Relaxed point defects in SrBi2Ta2O9 (Cmc21)

Each is one defect in a periodic cell, named by the atoms that it adds and removes. Nearby atoms may have rearranged, and its site needn't be the most stable one. Unless it was free, the lattice is the bulk crystal's, which may come from another functional.

Sr in place of one Bi atom (Bi15O72Sr9Ta16, charge +1), loosely relaxed in r2SCAN:
112
Lattice="0 0 -11.1155 0 11.1052 -5.5578 12.5679 -2.7763 0" pbc="T T T"
O 10.428 8.419 -15.5
O 1.724 8.404 -15.37
O 6.275 8.366 -15.084
O 12.54 3.948 -14.079
O 8.615 4.584 -14.145
O 3.953 7.272 -14.054
Ta 10.466 4.187 -14
Ta 2.103 6.969 -13.978
Sr 12.564 6.953 -13.958
Bi 7.537 6.832 -13.591
Bi 5.044 9.555 -13.553
Bi 5.004 4.055 -13.482
O 10.419 2.693 -12.741
O 2.038 5.48 -12.747
O 10.517 8.259 -12.737
O 1.643 2.719 -12.608
O 10.827 5.497 -12.595
O 1.702 8.288 -12.595
O 6.344 2.692 -12.31
O 6.321 5.492 -12.343
O 6.309 8.251 -12.324
O 3.887 3.797 -11.473
O 8.639 0.914 -11.36
O 12.539 1.648 -11.282
O 8.611 6.712 -11.329
O 12.563 7.178 -11.263
O 3.964 9.327 -11.261
Sr -0.001 1.381 -11.18
Ta 10.469 1.384 -11.216
Ta 2.074 4.162 -11.23
Sr 12.56 4.18 -11.189
Ta 10.496 6.968 -11.216
Ta 2.135 9.713 -11.208
Sr 4.545 1.191 -10.963
O 6.34 2.84 -10.828
Bi 7.768 4.57 -10.806
Bi 5.06 7.069 -10.756
Bi 7.485 -1.203 -10.723
O 2.201 0.128 -9.977
O 2.111 5.647 -9.965
O 10.432 2.856 -9.948
O 10.462 8.432 -9.948
O 10.862 0.057 -9.825
O 1.719 2.841 -9.834
O 10.814 5.61 -9.835
O 1.703 8.395 -9.818
O 6.333 5.612 -9.568
O 6.214 -0.013 -9.465
O 6.327 8.368 -9.539
O 0.015 1.145 -8.538
O 3.943 1.825 -8.487
O 12.559 3.953 -8.52
O 8.598 4.515 -8.529
Ta 2.107 6.961 -8.458
O 3.966 7.277 -8.549
Ta 10.499 -1.359 -8.435
O 8.634 -0.984 -8.422
Ta 2.118 1.423 -8.412
Sr 0.001 4.194 -8.434
Ta 10.464 4.179 -8.427
Sr 12.565 6.946 -8.413
Bi 7.558 1.075 -7.958
Bi 5.03 9.486 -7.996
Bi 7.52 6.726 -7.927
Bi 4.908 3.974 -7.774
O 2.115 -0.086 -7.173
O 10.483 2.697 -7.175
O 2.099 5.469 -7.2
O 10.462 8.249 -7.169
O 10.924 -0.041 -7.047
O 1.673 2.736 -7.038
O 10.855 5.51 -7.047
O 1.731 8.279 -7.042
O 6.272 2.643 -6.817
O 6.269 8.204 -6.751
O 6.266 -0.123 -6.711
O 6.215 5.463 -6.72
O 8.621 0.983 -5.842
O 3.938 3.856 -5.83
O 3.964 9.452 -5.766
Ta 10.459 1.375 -5.666
Ta 2.035 4.188 -5.655
O 0.011 4.435 -5.714
O 8.609 6.539 -5.722
Ta 2.089 9.702 -5.655
O 0.012 9.968 -5.71
Sr 0.01 1.374 -5.628
Sr 12.554 4.186 -5.632
Ta 10.449 6.937 -5.646
Bi 7.547 -1.315 -5.212
Bi 5.021 7.072 -5.188
Bi 5.093 1.501 -5.13
Bi 7.555 4.32 -5.127
O 2.132 0.098 -4.391
O 10.424 2.854 -4.4
O 2.105 5.662 -4.404
O 10.864 0.067 -4.275
O 1.738 2.853 -4.266
O 10.875 5.618 -4.273
O 6.301 0.03 -3.993
O 6.262 5.649 -3.993
O 6.311 2.842 -3.93
O 12.566 -1.633 -2.979
O 8.634 -0.992 -2.96
Ta 10.502 -1.372 -2.866
Ta 2.101 1.413 -2.879
Sr 12.554 1.42 -2.852
O 3.959 1.765 -2.87
Bi 7.641 1.053 -2.392
O 2.111 -0.05 -1.597
O 10.901 -0.048 -1.497
O 6.28 -0.165 -1.247

Sr in place of one Bi atom (Bi15O72Sr9Ta16, charge +3), loosely relaxed in r2SCAN:
112
Lattice="0 0 -11.1155 0 11.1052 -5.5578 12.5679 -2.7763 0" pbc="T T T"
O 10.457 8.382 -15.471
O 1.722 8.374 -15.365
O 6.311 8.357 -15.102
O 8.643 4.56 -14.163
O 3.979 7.261 -14.087
Ta 10.483 4.174 -13.997
O 0.023 6.698 -14.035
Ta 2.124 6.954 -13.973
Sr 0.012 9.723 -13.964
Bi 7.575 6.817 -13.645
Bi 5.078 9.535 -13.55
O 10.473 2.704 -12.692
O 2.164 5.457 -12.724
O 10.457 8.271 -12.691
O 1.878 2.722 -12.569
O 10.85 5.505 -12.61
O 1.735 8.276 -12.581
O 6.345 5.452 -12.486
O 6.363 8.234 -12.329
O 5.689 2.759 -12.178
O 8.578 0.997 -11.281
O 4.136 4.29 -11.298
O 0.071 4.38 -11.284
O 8.63 6.478 -11.292
O 12.533 7.16 -11.273
Sr 0.031 1.366 -11.185
Ta 10.396 1.366 -11.213
Ta 1.971 4.181 -11.211
Sr 12.552 4.181 -11.193
Ta 10.543 6.943 -11.206
O 3.99 9.36 -11.226
Ta 2.155 9.68 -11.197
Sr 4.481 0.921 -10.922
O 5.18 3.395 -10.917
Bi 7.677 4.595 -10.84
Bi 5.017 7.081 -10.763
Bi 7.52 -1.218 -10.722
O 2.084 5.65 -9.953
O 2.189 0.086 -9.937
O 10.526 2.827 -9.931
O 10.431 8.399 -9.901
O 10.884 0.049 -9.844
O 1.859 2.829 -9.837
O 10.881 5.592 -9.827
O 1.69 8.379 -9.817
O 6.317 5.661 -9.602
O 6.328 8.392 -9.551
O 6.259 -0.01 -9.472
O 8.625 4.537 -8.624
O 3.968 7.303 -8.589
O 8.653 -0.974 -8.469
O 0.022 1.162 -8.531
O 0.018 6.711 -8.462
Ta 10.519 -1.375 -8.436
Ta 2.154 1.39 -8.381
O 3.982 1.73 -8.428
Sr 0.004 4.175 -8.409
Ta 10.476 4.172 -8.433
Ta 2.105 6.945 -8.442
Sr 0.013 9.722 -8.407
Bi 7.513 6.742 -7.953
Bi 5.024 9.468 -8.038
Bi 7.604 1.069 -7.935
Bi 4.898 3.964 -7.737
O 2.169 5.46 -7.182
O 2.087 -0.093 -7.131
O 10.921 -0.039 -7.053
O 10.457 2.707 -7.148
O 10.849 5.514 -7.053
O 10.442 8.273 -7.134
O 1.704 2.727 -7.035
O 1.752 8.278 -7.039
O 6.319 2.661 -6.812
O 6.269 8.207 -6.776
O 6.315 -0.159 -6.73
O 6.237 5.455 -6.744
O 8.629 0.971 -5.814
O 3.964 3.813 -5.779
Ta 10.469 1.36 -5.664
O 0.032 4.427 -5.74
O 8.609 6.523 -5.712
O 3.97 9.42 -5.721
O 0.027 9.961 -5.729
Sr 0.024 1.365 -5.636
Ta 2.038 4.172 -5.643
Sr 12.558 4.169 -5.638
Ta 10.449 6.92 -5.647
Ta 2.073 9.67 -5.646
Bi 7.562 -1.32 -5.251
Bi 5.079 1.494 -5.158
Bi 7.598 4.311 -5.209
Bi 4.998 7.135 -5.231
O 2.043 0.052 -4.36
O 10.482 2.811 -4.363
O 2.121 5.629 -4.381
O 10.902 0.036 -4.285
O 1.712 2.834 -4.259
O 10.905 5.589 -4.28
O 6.333 0.043 -4.018
O 6.284 2.906 -3.952
O 6.28 5.64 -4.043
O 3.98 1.691 -3.089
Ta 10.528 -1.371 -2.855
O 8.658 -0.872 -2.915
O 0.004 1.181 -2.881
Ta 2.151 1.389 -2.894
Sr 12.563 1.406 -2.875
Bi 4.997 4.224 -2.684
Bi 7.592 1.001 -2.443
O 2.189 -0.037 -1.562
O 10.896 -0.015 -1.473
O 6.273 -0.17 -1.25

Sr in place of one Bi atom (Bi15O72Sr9Ta16, atomic moments summing to 0.9 μB), loosely relaxed in r2SCAN:
112
Lattice="0 0 -11.1155 0 11.1052 -5.5578 12.5679 -2.7763 0" pbc="T T T"
O 10.449 8.409 -15.515
O 1.718 8.414 -15.381
O 6.287 8.373 -15.118
O 12.56 3.933 -14.111
O 8.616 4.541 -14.12
O 3.956 7.286 -14.109
Ta 10.471 4.178 -14.012
Sr 12.554 6.945 -13.976
Ta 2.106 6.964 -14.009
Bi 5.052 9.554 -13.569
Bi 5.027 3.978 -13.516
Bi 7.539 6.766 -13.513
O 2.06 5.474 -12.764
O 10.451 2.7 -12.741
O 10.494 8.253 -12.742
O 1.68 2.725 -12.614
O 10.87 5.499 -12.622
O 1.708 8.274 -12.615
O 6.349 2.756 -12.346
O 6.249 5.488 -12.316
O 6.304 8.249 -12.346
O 3.927 3.817 -11.392
O 8.62 6.589 -11.352
O 8.6 1.021 -11.308
O 12.548 1.638 -11.285
O 3.951 9.336 -11.297
O 0.013 9.965 -11.301
Sr 12.558 -1.376 -11.211
Ta 10.454 1.388 -11.223
Ta 2.095 4.174 -11.237
Sr -0.001 6.944 -11.202
Ta 10.462 6.932 -11.228
Ta 2.111 9.717 -11.227
Sr 4.744 1.405 -10.876
Bi 7.452 4.258 -10.767
Bi 5.019 7.12 -10.772
Bi 7.493 -1.23 -10.746
O 2.265 0.151 -9.996
O 10.436 2.862 -9.951
O 2.116 5.659 -9.981
O 10.467 8.406 -9.959
O 10.856 0.052 -9.839
O 1.718 2.849 -9.842
O 10.867 5.611 -9.843
O 1.695 8.402 -9.837
O 6.312 8.393 -9.567
O 6.237 -0.026 -9.474
O 6.2 5.6 -9.546
O 6.345 2.87 -9.447
O 0.03 1.133 -8.561
O 3.947 7.32 -8.552
O 8.624 -1.038 -8.5
O 8.629 4.58 -8.499
O 0.001 6.717 -8.537
Ta 2.095 6.974 -8.457
Ta 10.464 -1.372 -8.449
Ta 2.079 1.425 -8.432
Sr 12.554 1.422 -8.444
O 3.925 1.903 -8.408
Ta 10.462 4.195 -8.446
Sr 0.003 9.745 -8.428
Bi 7.497 1.162 -8.044
Bi 7.533 6.727 -7.993
Bi 5.035 9.501 -7.984
Bi 5.105 3.877 -7.948
O 2.127 -0.085 -7.206
O 10.477 2.704 -7.179
O 2.074 5.48 -7.211
O 10.493 8.259 -7.183
O 10.904 -0.049 -7.067
O 1.638 2.733 -7.051
O 10.906 5.518 -7.059
O 1.708 8.289 -7.052
O 6.265 5.405 -6.789
O 6.29 8.192 -6.774
O 6.236 -0.085 -6.74
O 6.33 2.62 -6.732
O 3.948 3.836 -5.928
O 8.626 0.981 -5.772
O 8.622 6.562 -5.808
O 3.963 9.36 -5.78
Ta 10.451 1.376 -5.68
Ta 2.072 4.18 -5.694
O 0.016 4.423 -5.714
Ta 10.46 6.938 -5.676
Ta 2.109 9.721 -5.665
O 0.03 9.99 -5.699
Sr 12.564 -1.399 -5.628
Sr 0 6.948 -5.649
Bi 7.549 -1.228 -5.193
Bi 5.076 1.481 -5.203
Bi 5.021 7.075 -5.186
Bi 7.556 4.292 -5.149
O 2.136 0.105 -4.413
O 10.437 2.851 -4.404
O 2.133 5.656 -4.43
O 10.879 0.054 -4.289
O 1.782 2.853 -4.284
O 10.858 5.61 -4.291
O 6.273 0.069 -3.994
O 6.298 2.836 -4.007
O 6.276 5.624 -4.013
O 8.621 -1.034 -3.012
O 0.016 1.17 -2.982
Ta 10.465 -1.364 -2.895
Ta 2.117 1.414 -2.888
Sr 12.566 1.401 -2.872
O 3.974 1.754 -2.869
Bi 7.522 1.232 -2.367
O 2.116 -0.075 -1.631
O 10.854 -0.043 -1.504
O 6.265 -0.132 -1.232

Sr in place of one Bi atom (Bi15O72Sr9Ta16, charge +2, atomic moments summing to 0.9 μB), loosely relaxed in r2SCAN:
112
Lattice="0 0 -11.1155 0 11.1052 -5.5578 12.5679 -2.7763 0" pbc="T T T"
O 10.425 8.423 -15.5
O 1.734 8.394 -15.365
O 6.283 8.355 -15.077
O 12.543 3.952 -14.073
O 8.612 4.575 -14.146
Ta 10.462 4.183 -13.995
Ta 2.107 6.965 -13.967
O 3.959 7.247 -14.039
Sr 0.001 9.724 -13.972
Bi 7.517 6.832 -13.637
Bi 5.056 9.557 -13.568
Bi 4.956 4.131 -13.539
O 10.424 2.682 -12.745
O 2.051 5.469 -12.739
O 10.467 8.249 -12.735
O 1.643 2.716 -12.606
O 10.83 5.495 -12.59
O 1.704 8.291 -12.586
O 6.234 2.624 -12.353
O 6.339 5.457 -12.372
O 6.321 8.251 -12.322
O 3.907 3.771 -11.459
O 8.652 0.878 -11.378
O 12.542 1.634 -11.27
O 8.617 6.644 -11.269
O 12.552 7.192 -11.268
Sr 0.003 1.38 -11.168
Ta 10.479 1.386 -11.213
Ta 2.093 4.146 -11.227
Sr 12.566 4.158 -11.198
Ta 10.564 6.973 -11.212
O 3.978 9.314 -11.233
Ta 2.16 9.706 -11.203
Sr 4.465 1.112 -10.974
O 6.435 2.79 -11.015
Bi 7.499 -1.188 -10.738
Bi 7.799 4.696 -10.747
Bi 5.034 7.096 -10.741
O 2.19 0.117 -9.961
O 10.427 2.859 -9.955
O 2.109 5.639 -9.961
O 10.447 8.435 -9.953
O 10.86 0.056 -9.818
O 1.727 2.827 -9.83
O 10.847 5.611 -9.832
O 1.68 8.392 -9.822
O 6.318 5.645 -9.558
O 6.212 -0.009 -9.466
O 6.311 8.395 -9.54
O 8.62 4.565 -8.561
O 3.959 7.307 -8.569
O 0.006 1.14 -8.516
O 3.95 1.804 -8.489
O 12.551 3.941 -8.51
Ta 2.107 6.958 -8.462
Ta 10.496 -1.358 -8.431
O 8.631 -0.959 -8.423
Ta 2.124 1.418 -8.401
Sr 0.006 4.183 -8.438
Ta 10.49 4.177 -8.422
Sr 0.005 9.718 -8.395
Bi 5.024 9.513 -8.008
Bi 7.561 1.068 -7.938
Bi 7.513 6.762 -7.89
Bi 4.903 3.982 -7.759
O 2.115 -0.088 -7.154
O 10.454 2.687 -7.18
O 2.111 5.478 -7.196
O 10.468 8.242 -7.172
O 10.92 -0.044 -7.04
O 1.678 2.739 -7.039
O 10.85 5.504 -7.035
O 1.731 8.278 -7.043
O 6.279 2.654 -6.793
O 6.26 -0.125 -6.713
O 6.202 5.483 -6.705
O 6.246 8.221 -6.749
O 8.615 0.978 -5.826
O 3.936 3.857 -5.828
O 3.963 9.478 -5.76
Ta 10.453 1.372 -5.663
Ta 2.026 4.194 -5.651
O 0.016 4.437 -5.726
O 8.594 6.562 -5.725
Ta 2.077 9.692 -5.651
O 0.011 9.963 -5.707
Sr 0.02 1.392 -5.633
Sr 12.554 4.187 -5.622
Ta 10.437 6.938 -5.641
Bi 7.536 -1.323 -5.243
Bi 5.007 7.085 -5.197
Bi 5.075 1.522 -5.117
Bi 7.538 4.302 -5.123
O 2.134 0.085 -4.379
O 10.433 2.858 -4.406
O 2.108 5.656 -4.392
O 10.872 0.07 -4.272
O 1.736 2.847 -4.267
O 10.866 5.62 -4.269
O 6.315 0.041 -4.007
O 6.241 5.652 -3.99
O 6.264 2.893 -3.937
O 12.566 -1.64 -2.985
Ta 10.529 -1.376 -2.863
O 8.643 -0.978 -2.945
Ta 2.109 1.415 -2.877
O 3.961 1.781 -2.862
Sr 12.56 1.425 -2.847
Bi 7.695 0.99 -2.438
O 2.121 -0.038 -1.583
O 10.915 -0.056 -1.497
O 6.292 -0.154 -1.255
